Relaxed crystal structures

Nb3MoC4 (R-3m), relaxed in r2SCAN:
{"group": "R-3m", "cell": {"a": 3.147, "c": 30.816}, "sites": [["Mo", "3a", 0, 0, 0], ["Nb", "3b", 0, 0, 0.5], ["Nb", "6c", 0, 0, 0.2509], ["C", "6c", 0, 0, 0.1242], ["C", "6c", 0, 0, 0.3737]]}

TiTcC2 (P63/mmc), relaxed in r2SCAN:
{"group": "P6_3/mmc", "cell": {"a": 3.01, "c": 10.077}, "sites": [["Ti", "2a", 0, 0, 0], ["Tc", "2d", "1/3", "2/3", 0.75], ["C", "4f", "1/3", "2/3", 0.1251]]}

TiNbC2 (P63/mmc), relaxed in PBEsol:
{"group": "P6_3/mmc", "cell": {"a": 3.072, "c": 10.226}, "sites": [["Ti", "2a", 0, 0, 0], ["Nb", "2d", "1/3", "2/3", 0.75], ["C", "4f", "1/3", "2/3", 0.1198]]}

TiNbC2 (R-3m), relaxed in PBEsol:
{"group": "R-3m", "cell": {"a": 3.097, "c": 15.126}, "sites": [["Ti", "3a", 0, 0, 0], ["Nb", "3b", 0, 0, 0.5], ["C", "6c", 0, 0, 0.2521]]}

ZrNbC2 (P63/mmc), relaxed in PBEsol:
{"group": "P6_3/mmc", "cell": {"a": 3.203, "c": 10.607}, "sites": [["Zr", "2a", 0, 0, 0], ["Nb", "2d", "1/3", "2/3", 0.75], ["C", "4f", "1/3", "2/3", 0.1291]]}

ZrNb3C4 (P-3m1), relaxed in r2SCAN:
{"group": "P-3m1", "cell": {"a": 3.178, "c": 10.643}, "sites": [["Zr", "1a", 0, 0, 0], ["Nb", "1b", 0, 0, 0.5], ["Nb", "2d", "1/3", "2/3", 0.746], ["C", "2d", "1/3", "2/3", 0.131], ["C", "2d", "1/3", "2/3", 0.3813]]}

Zr2NbMoC4 (P-6m2), relaxed in r2SCAN:
{"group": "P-6m2", "cell": {"a": 3.184, "c": 10.706}, "sites": [["Nb", "1e", "2/3", "1/3", 0], ["Mo", "1d", "1/3", "2/3", 0.5], ["Zr", "2g", 0, 0, 0.2522], ["C", "2h", "1/3", "2/3", 0.1248], ["C", "2i", "2/3", "1/3", 0.3851]]}
